Relaxed structures from a DFT study of these cases:
- the etch step (*Si)2Si(OH)2 + H2O2(g) → (*Si)Si(OH)3 + *Si(OH) (H2O2 breaking the Si-Si back bond; once the site has reacted with 1 H2O) on Si(100)-(2×1), with one H on each dimer atom
- the etch step H2O2(g) → H2O (near the surface, with no covalent bond to it) + O (on its neighbour Si and the site's own Si), with the surface's Si-Si (the named bond) parted (the first reaction of H2O2 near the Si-Si back bond of (*Si)2Si(OH)2; once the site has reacted with 1 H2O) on Si(100)-(2×1), with one H on each dimer atom

They can include metastable forms and reference structures, such as a clean host or a free molecule. Learned potentials proposed many of the starting structures, and made any amorphous part.

A slab (H28O4Si56), relaxed in r2SCAN+rVV10 with the first 32 atoms held:
88
Lattice="10.8715 0 0 0 10.8715 0 0 0 25" pbc="T T F"
H 0.806 0.806 6.005
H 6.239 0.804 6
H 1.912 1.912 6.005
H 7.35 1.914 6
H 3.524 3.524 6.005
H 8.957 3.522 6
H 4.63 4.63 6.005
H 10.068 4.632 6
H 0.804 6.239 6
H 6.242 6.242 6.005
H 7.348 7.348 6.005
H 1.914 7.35 6
H 3.522 8.957 6
H 8.959 8.959 6.005
H 4.632 10.068 6
H 10.066 10.066 6.005
Si 0 0 6.928
Si 5.436 0 6.928
Si 2.718 2.718 6.928
Si 8.154 2.718 6.928
Si 0 5.436 6.928
Si 5.436 5.436 6.928
Si 2.718 8.154 6.928
Si 8.154 8.154 6.928
Si 4.077 1.359 8.287
Si 9.513 1.359 8.287
Si 1.359 4.077 8.287
Si 6.795 4.077 8.287
Si 4.077 6.795 8.287
Si 9.513 6.795 8.287
Si 1.359 9.513 8.287
Si 6.795 9.513 8.287
Si 8.129 0.025 9.638
Si 0.001 2.732 9.648
Si 5.448 2.696 9.64
Si 8.168 5.419 9.621
Si 2.692 5.46 9.647
Si 0.034 8.118 9.638
Si 5.411 8.169 9.643
Si 2.734 10.867 9.672
Si 4.075 4.083 10.925
Si 6.808 6.797 10.916
Si 9.532 9.516 10.889
Si 1.406 1.425 10.999
Si 9.498 4.074 11.023
Si 6.779 1.36 11.07
Si 1.349 6.774 11.097
Si 4.053 9.471 11.085
Si 5.471 5.398 12.221
Si 8.165 8.175 12.213
Si 0.025 10.86 12.21
Si 8.168 2.728 12.432
Si 2.754 2.835 12.381
Si 10.801 5.421 12.445
Si 5.397 10.865 12.443
Si 2.716 8.095 12.53
Si 9.558 1.249 13.651
Si 6.774 4.143 13.722
Si 4.298 6.73 13.717
Si 9.426 6.883 13.71
Si 6.886 9.495 13.67
Si 1.282 9.57 13.723
Si 4.02 1.415 13.759
Si 1.276 4.045 13.801
Si 2.195 0.488 14.943
Si 0.436 2.128 14.884
O 3.875 5.573 14.878
Si 7.663 5.966 14.944
Si 6.031 7.728 14.899
Si 10.32 8.697 14.911
Si 8.639 10.394 14.906
Si 5.538 2.655 15.054
H 6.505 1.682 15.644
Si 1.512 5.179 15.84
H 3.893 5.979 15.755
O 1.882 6.79 15.864
H 4.902 3.329 16.223
H 0.024 2.429 16.291
H 8.016 5.603 16.346
H 1.222 7.307 16.343
H 5.558 8.062 16.279
H 10.624 8.377 16.343
H 8.269 10.775 16.299
H 2.533 0.129 16.352
O 10.852 5.234 16.452
H 3.201 3.888 16.576
H 10.48 4.398 16.744
O 2.404 4.314 16.908

A slab (H28O4Si56), relaxed in r2SCAN+rVV10 with the first 32 atoms held:
88
Lattice="10.8715 0 0 0 10.8715 0 0 0 27.5" pbc="T T F"
H 0.806 0.806 6.005
H 6.239 0.804 6
H 1.912 1.912 6.005
H 7.35 1.914 6
H 3.524 3.524 6.005
H 8.957 3.522 6
H 4.63 4.63 6.005
H 10.068 4.632 6
H 0.804 6.239 6
H 6.242 6.242 6.005
H 7.348 7.348 6.005
H 1.914 7.35 6
H 3.522 8.957 6
H 8.959 8.959 6.005
H 4.632 10.068 6
H 10.066 10.066 6.005
Si 0 0 6.928
Si 5.436 0 6.928
Si 2.718 2.718 6.928
Si 8.154 2.718 6.928
Si 0 5.436 6.928
Si 5.436 5.436 6.928
Si 2.718 8.154 6.928
Si 8.154 8.154 6.928
Si 4.077 1.359 8.287
Si 9.513 1.359 8.287
Si 1.359 4.077 8.287
Si 6.795 4.077 8.287
Si 4.077 6.795 8.287
Si 9.513 6.795 8.287
Si 1.359 9.513 8.287
Si 6.795 9.513 8.287
Si 8.132 0.021 9.642
Si 5.461 2.693 9.644
Si 10.868 2.735 9.644
Si 8.161 5.42 9.641
Si 2.691 5.462 9.646
Si 0.023 8.13 9.644
Si 5.419 8.157 9.643
Si 2.733 10.866 9.641
Si 4.077 4.078 10.915
Si 9.513 9.512 10.919
Si 1.385 1.382 10.96
Si 9.52 4.086 11.041
Si 6.773 6.769 10.957
Si 4.067 9.506 11.037
Si 6.798 1.358 11.082
Si 1.355 6.796 11.09
Si 0.004 0.005 12.235
Si 8.152 8.145 12.234
Si 2.758 2.759 12.295
Si 5.397 5.398 12.292
Si 8.19 2.732 12.443
Si 5.42 10.836 12.439
Si 10.844 5.432 12.468
Si 2.72 8.182 12.461
Si 9.587 1.29 13.713
Si 4.018 1.379 13.722
Si 1.39 4.01 13.737
Si 6.771 4.134 13.722
Si 4.124 6.752 13.73
Si 9.438 6.88 13.734
Si 6.863 9.439 13.705
Si 1.271 9.586 13.729
Si 5.948 7.65 14.931
Si 8.648 10.375 14.915
Si 2.206 0.495 14.953
Si 0.496 2.201 14.958
Si 5.602 2.548 15.002
Si 7.656 5.944 14.955
Si 10.341 8.68 14.951
Si 2.597 5.533 15.055
H 6.604 1.552 15.478
O 1.456 6.567 15.611
H 2.587 0.113 16.346
H 5.046 3.097 16.278
H 1.809 7.209 16.262
H 5.598 8.043 16.336
H 8.266 10.745 16.31
H 0.117 2.57 16.353
H 4.009 4.308 16.382
O 3.295 4.957 16.447
H 8.02 5.574 16.354
H 10.639 8.399 16.38
H 3.761 8.425 17.023
O 2.933 8.062 17.375
H 3.397 6.262 17.768
O 3.428 7.075 18.313

A slab (H28O4Si56), relaxed in r2SCAN+rVV10 with the first 32 atoms held:
88
Lattice="10.8715 0 0 0 10.8715 0 0 0 27.5" pbc="T T F"
H 0.806 0.806 6.005
H 6.239 0.804 6
H 1.912 1.912 6.005
H 7.35 1.914 6
H 3.524 3.524 6.005
H 8.957 3.522 6
H 4.63 4.63 6.005
H 10.068 4.632 6
H 0.804 6.239 6
H 6.242 6.242 6.005
H 7.348 7.348 6.005
H 1.914 7.35 6
H 3.522 8.957 6
H 8.959 8.959 6.005
H 4.632 10.068 6
H 10.066 10.066 6.005
Si 0 0 6.928
Si 5.436 0 6.928
Si 2.718 2.718 6.928
Si 8.154 2.718 6.928
Si 0 5.436 6.928
Si 5.436 5.436 6.928
Si 2.718 8.154 6.928
Si 8.154 8.154 6.928
Si 4.077 1.359 8.287
Si 9.513 1.359 8.287
Si 1.359 4.077 8.287
Si 6.795 4.077 8.287
Si 4.077 6.795 8.287
Si 9.513 6.795 8.287
Si 1.359 9.513 8.287
Si 6.795 9.513 8.287
Si 8.131 0.023 9.643
Si 5.462 2.694 9.645
Si 10.867 2.735 9.645
Si 8.159 5.42 9.642
Si 2.692 5.462 9.646
Si 0.023 8.13 9.643
Si 5.42 8.155 9.644
Si 2.733 10.865 9.639
Si 4.079 4.08 10.917
Si 9.512 9.511 10.917
Si 1.386 1.38 10.957
Si 9.516 4.084 11.041
Si 6.771 6.765 10.962
Si 4.071 9.51 11.034
Si 6.798 1.36 11.085
Si 1.355 6.796 11.088
Si 0.002 0.007 12.233
Si 8.154 8.144 12.232
Si 2.765 2.751 12.291
Si 5.396 5.395 12.304
Si 5.42 10.839 12.439
Si 8.182 2.741 12.45
Si 10.84 5.433 12.463
Si 2.72 8.188 12.453
Si 9.584 1.291 13.711
Si 4.031 1.388 13.73
Si 1.391 4.006 13.718
Si 6.756 4.126 13.746
Si 4.126 6.771 13.728
Si 9.435 6.875 13.735
Si 6.867 9.442 13.699
Si 1.27 9.585 13.723
Si 2.212 0.494 14.941
Si 0.501 2.198 14.947
Si 5.954 7.659 14.933
Si 10.344 8.675 14.945
Si 8.652 10.372 14.915
Si 5.621 2.522 15.039
Si 2.61 5.525 15.018
Si 7.651 5.944 14.959
H 6.65 1.485 15.345
O 1.441 6.496 15.642
H 2.582 0.115 16.341
H 0.134 2.574 16.346
O 3.496 4.901 16.288
H 1.79 7.152 16.277
H 5.609 8.062 16.333
H 8.276 10.735 16.313
H 5.125 2.996 16.353
H 8.018 5.591 16.361
H 10.653 8.393 16.373
H 3.105 4.166 16.772
H 3.726 8.532 16.965
O 2.991 8.03 17.351
H 3.722 6.286 17.553
O 3.701 7.057 18.156

A slab (H28O4Si56), relaxed in r2SCAN+rVV10 with the first 32 atoms held:
88
Lattice="10.8715 0 0 0 10.8715 0 0 0 27.5" pbc="T T F"
H 0.806 0.806 6.005
H 6.239 0.804 6
H 1.912 1.912 6.005
H 7.35 1.914 6
H 3.524 3.524 6.005
H 8.957 3.522 6
H 4.63 4.63 6.005
H 10.068 4.632 6
H 0.804 6.239 6
H 6.242 6.242 6.005
H 7.348 7.348 6.005
H 1.914 7.35 6
H 3.522 8.957 6
H 8.959 8.959 6.005
H 4.632 10.068 6
H 10.066 10.066 6.005
Si 0 0 6.928
Si 5.436 0 6.928
Si 2.718 2.718 6.928
Si 8.154 2.718 6.928
Si 0 5.436 6.928
Si 5.436 5.436 6.928
Si 2.718 8.154 6.928
Si 8.154 8.154 6.928
Si 4.077 1.359 8.287
Si 9.513 1.359 8.287
Si 1.359 4.077 8.287
Si 6.795 4.077 8.287
Si 4.077 6.795 8.287
Si 9.513 6.795 8.287
Si 1.359 9.513 8.287
Si 6.795 9.513 8.287
Si 8.133 0.021 9.642
Si 5.462 2.694 9.643
Si 10.867 2.735 9.644
Si 8.157 5.421 9.643
Si 2.692 5.463 9.646
Si 0.025 8.13 9.644
Si 5.418 8.157 9.645
Si 2.734 10.863 9.64
Si 4.079 4.08 10.915
Si 9.514 9.512 10.918
Si 1.384 1.377 10.955
Si 9.518 4.087 11.038
Si 6.767 6.768 10.963
Si 4.067 9.505 11.042
Si 6.797 1.357 11.081
Si 1.358 6.798 11.09
Si 0.005 0.004 12.237
Si 8.153 8.145 12.231
Si 2.763 2.75 12.282
Si 5.384 5.404 12.305
Si 8.188 2.733 12.44
Si 5.423 10.836 12.44
Si 10.846 5.433 12.461
Si 2.721 8.181 12.47
Si 9.587 1.294 13.711
Si 4.019 1.38 13.721
Si 1.399 4.005 13.714
Si 6.772 4.138 13.719
Si 9.442 6.88 13.73
Si 6.865 9.436 13.703
Si 1.274 9.589 13.734
Si 4.121 6.76 13.761
Si 0.5 2.209 14.946
Si 7.658 5.949 14.948
Si 5.954 7.658 14.947
Si 10.343 8.682 14.947
Si 8.648 10.377 14.911
Si 2.206 0.502 14.955
Si 5.591 2.564 15.001
Si 2.572 5.533 15.06
H 6.582 1.575 15.515
O 1.373 6.52 15.587
H 0.123 2.592 16.34
H 5.017 3.138 16.26
H 8.028 5.573 16.345
H 5.633 8.054 16.349
H 8.27 10.747 16.307
H 2.583 0.133 16.351
H 3.954 4.32 16.42
H 10.629 8.404 16.382
O 3.215 4.94 16.476
H 1.475 6.874 16.488
O 3.226 7.947 17.509
H 2.829 6.131 17.842
O 2.396 6.949 18.166
H 3.717 8.298 18.263

A slab (H28O4Si56), relaxed in r2SCAN+rVV10 with the first 32 atoms held:
88
Lattice="10.8715 0 0 0 10.8715 0 0 0 27.5" pbc="T T F"
H 0.806 0.806 6.005
H 6.239 0.804 6
H 1.912 1.912 6.005
H 7.35 1.914 6
H 3.524 3.524 6.005
H 8.957 3.522 6
H 4.63 4.63 6.005
H 10.068 4.632 6
H 0.804 6.239 6
H 6.242 6.242 6.005
H 7.348 7.348 6.005
H 1.914 7.35 6
H 3.522 8.957 6
H 8.959 8.959 6.005
H 4.632 10.068 6
H 10.066 10.066 6.005
Si 0 0 6.928
Si 5.436 0 6.928
Si 2.718 2.718 6.928
Si 8.154 2.718 6.928
Si 0 5.436 6.928
Si 5.436 5.436 6.928
Si 2.718 8.154 6.928
Si 8.154 8.154 6.928
Si 4.077 1.359 8.287
Si 9.513 1.359 8.287
Si 1.359 4.077 8.287
Si 6.795 4.077 8.287
Si 4.077 6.795 8.287
Si 9.513 6.795 8.287
Si 1.359 9.513 8.287
Si 6.795 9.513 8.287
Si 8.13 0.023 9.644
Si 0 2.732 9.645
Si 5.46 2.693 9.645
Si 8.161 5.419 9.639
Si 2.691 5.462 9.646
Si 0.022 8.131 9.642
Si 5.42 8.157 9.645
Si 2.734 10.867 9.641
Si 4.073 4.074 10.917
Si 9.515 9.515 10.917
Si 1.391 1.383 10.965
Si 9.516 4.081 11.035
Si 6.773 6.764 10.958
Si 4.071 9.512 11.037
Si 6.794 1.358 11.086
Si 1.355 6.8 11.085
Si 0.009 0.003 12.235
Si 8.146 8.152 12.231
Si 2.759 2.76 12.309
Si 5.395 5.392 12.293
Si 8.188 2.734 12.444
Si 5.41 10.848 12.448
Si 10.842 5.429 12.453
Si 2.719 8.189 12.453
Si 9.591 1.29 13.71
Si 1.385 4.03 13.734
Si 6.752 4.114 13.73
Si 4.126 6.763 13.712
Si 9.443 6.882 13.72
Si 6.864 9.448 13.706
Si 1.283 9.591 13.73
Si 4.027 1.397 13.752
Si 0.5 2.208 14.949
Si 7.627 5.959 14.908
Si 5.93 7.669 14.929
Si 10.357 8.678 14.943
Si 8.658 10.37 14.915
Si 2.207 0.504 14.959
Si 5.664 2.49 15.038
Si 2.672 5.493 15.043
H 6.723 1.449 15.203
O 1.76 6.637 15.783
O 3.427 4.518 16.141
H 0.108 2.564 16.345
H 7.969 5.596 16.331
H 1.015 6.306 16.321
H 5.575 8.023 16.337
H 8.294 10.73 16.318
H 2.565 0.123 16.358
H 5.297 2.89 16.416
H 10.656 8.354 16.365
H 9.67 5.507 16.694
H 4.018 4.939 16.771
O 10.549 5.389 17.101
O 10.339 6.021 18.389
H 10.389 5.245 18.964

A slab (H28O4Si56), relaxed in r2SCAN+rVV10 with the first 32 atoms held:
88
Lattice="10.8715 0 0 0 10.8715 0 0 0 25" pbc="T T F"
H 0.806 0.806 6.005
H 6.239 0.804 6
H 1.912 1.912 6.005
H 7.35 1.914 6
H 3.524 3.524 6.005
H 8.957 3.522 6
H 4.63 4.63 6.005
H 10.068 4.632 6
H 0.804 6.239 6
H 6.242 6.242 6.005
H 7.348 7.348 6.005
H 1.914 7.35 6
H 3.522 8.957 6
H 8.959 8.959 6.005
H 4.632 10.068 6
H 10.066 10.066 6.005
Si 0 0 6.928
Si 5.436 0 6.928
Si 2.718 2.718 6.928
Si 8.154 2.718 6.928
Si 0 5.436 6.928
Si 5.436 5.436 6.928
Si 2.718 8.154 6.928
Si 8.154 8.154 6.928
Si 4.077 1.359 8.287
Si 9.513 1.359 8.287
Si 1.359 4.077 8.287
Si 6.795 4.077 8.287
Si 4.077 6.795 8.287
Si 9.513 6.795 8.287
Si 1.359 9.513 8.287
Si 6.795 9.513 8.287
Si 8.129 0.025 9.638
Si 5.457 2.706 9.64
Si 10.856 2.743 9.643
Si 2.694 5.462 9.647
Si 0.036 8.119 9.638
Si 5.422 8.153 9.648
Si 2.735 10.857 9.621
Si 8.157 5.42 9.672
Si 1.357 1.345 10.916
Si 4.07 4.079 10.925
Si 9.51 9.493 10.889
Si 6.729 6.747 10.999
Si 4.079 9.528 11.023
Si 6.794 1.375 11.069
Si 9.553 4.101 11.084
Si 1.38 6.805 11.097
Si 2.756 2.683 12.221
Si 8.166 8.128 12.21
Si 10.851 10.86 12.214
Si 8.16 2.757 12.443
Si 5.319 5.399 12.381
Si 2.733 8.224 12.446
Si 5.426 10.858 12.432
Si 0.058 5.437 12.529
Si 9.53 1.267 13.669
Si 4.011 1.38 13.722
Si 1.422 3.856 13.715
Si 9.455 6.872 13.723
Si 6.905 9.468 13.65
Si 1.271 9.6 13.711
Si 6.739 4.133 13.759
Si 4.11 6.878 13.802
Si 2.187 0.492 14.945
Si 0.424 2.123 14.898
O 2.575 4.281 14.878
Si 7.666 5.958 14.942
Si 6.029 7.718 14.883
Si 10.328 8.704 14.912
Si 8.632 10.386 14.905
Si 5.497 2.618 15.055
H 6.468 1.653 15.651
H 2.16 4.285 15.752
Si 2.981 6.65 15.845
O 1.37 6.28 15.871
H 4.819 3.258 16.22
H 2.55 0.14 16.346
H 0.09 2.597 16.277
H 5.729 8.13 16.291
H 10.646 8.401 16.344
H 8.25 10.755 16.299
H 8.026 5.621 16.352
H 0.854 6.936 16.356
O 2.929 8.181 16.457
H 4.264 4.954 16.58
H 3.767 8.556 16.742
O 3.844 5.755 16.912

A slab (H28O4Si56), relaxed in r2SCAN+rVV10 with the first 32 atoms held:
88
Lattice="10.8715 0 0 0 10.8715 0 0 0 25" pbc="T T F"
H 0.806 0.806 6.005
H 6.239 0.804 6
H 1.912 1.912 6.005
H 7.35 1.914 6
H 3.524 3.524 6.005
H 8.957 3.522 6
H 4.63 4.63 6.005
H 10.068 4.632 6
H 0.804 6.239 6
H 6.242 6.242 6.005
H 7.348 7.348 6.005
H 1.914 7.35 6
H 3.522 8.957 6
H 8.959 8.959 6.005
H 4.632 10.068 6
H 10.066 10.066 6.005
Si 0 0 6.928
Si 5.436 0 6.928
Si 2.718 2.718 6.928
Si 8.154 2.718 6.928
Si 0 5.436 6.928
Si 5.436 5.436 6.928
Si 2.718 8.154 6.928
Si 8.154 8.154 6.928
Si 4.077 1.359 8.287
Si 9.513 1.359 8.287
Si 1.359 4.077 8.287
Si 6.795 4.077 8.287
Si 4.077 6.795 8.287
Si 9.513 6.795 8.287
Si 1.359 9.513 8.287
Si 6.795 9.513 8.287
Si 8.128 0.026 9.638
Si 0.004 2.73 9.645
Si 5.447 2.698 9.647
Si 8.173 5.414 9.616
Si 2.694 5.458 9.647
Si 0.032 8.12 9.643
Si 5.41 8.169 9.639
Si 2.731 10.867 9.672
Si 4.075 4.089 10.937
Si 6.813 6.796 10.9
Si 9.533 9.527 10.895
Si 1.409 1.428 10.999
Si 9.5 4.069 11.019
Si 6.777 1.352 11.074
Si 1.349 6.77 11.098
Si 4.05 9.467 11.082
Si 0.024 0.002 12.218
Si 5.478 5.42 12.22
Si 8.148 8.185 12.201
Si 8.178 2.717 12.428
Si 2.739 2.844 12.385
Si 10.805 5.41 12.444
Si 5.385 10.859 12.447
Si 2.71 8.1 12.532
Si 9.565 1.257 13.676
Si 6.777 4.131 13.701
Si 4.271 6.724 13.726
Si 9.421 6.893 13.676
Si 6.855 9.466 13.678
Si 1.281 9.581 13.725
Si 4.014 1.42 13.756
Si 1.273 4.049 13.827
O 3.702 5.478 14.751
Si 2.191 0.499 14.95
Si 0.436 2.148 14.934
Si 7.667 5.953 14.923
Si 6.005 7.697 14.945
Si 10.306 8.706 14.892
Si 8.613 10.388 14.901
Si 5.537 2.654 15.049
H 4.284 5.265 15.496
H 6.523 1.701 15.64
Si 1.755 5.349 15.743
O 1.995 6.99 15.655
H 10.361 5.533 16.144
H 4.883 3.355 16.187
H 1.339 7.469 16.175
H 0.038 2.454 16.338
H 8.084 5.582 16.312
H 5.599 8.058 16.335
H 10.605 8.354 16.319
H 8.251 10.754 16.3
H 2.544 0.119 16.351
O 0.302 5.247 16.57
O 2.714 4.579 16.846
H 2.219 4.275 17.611
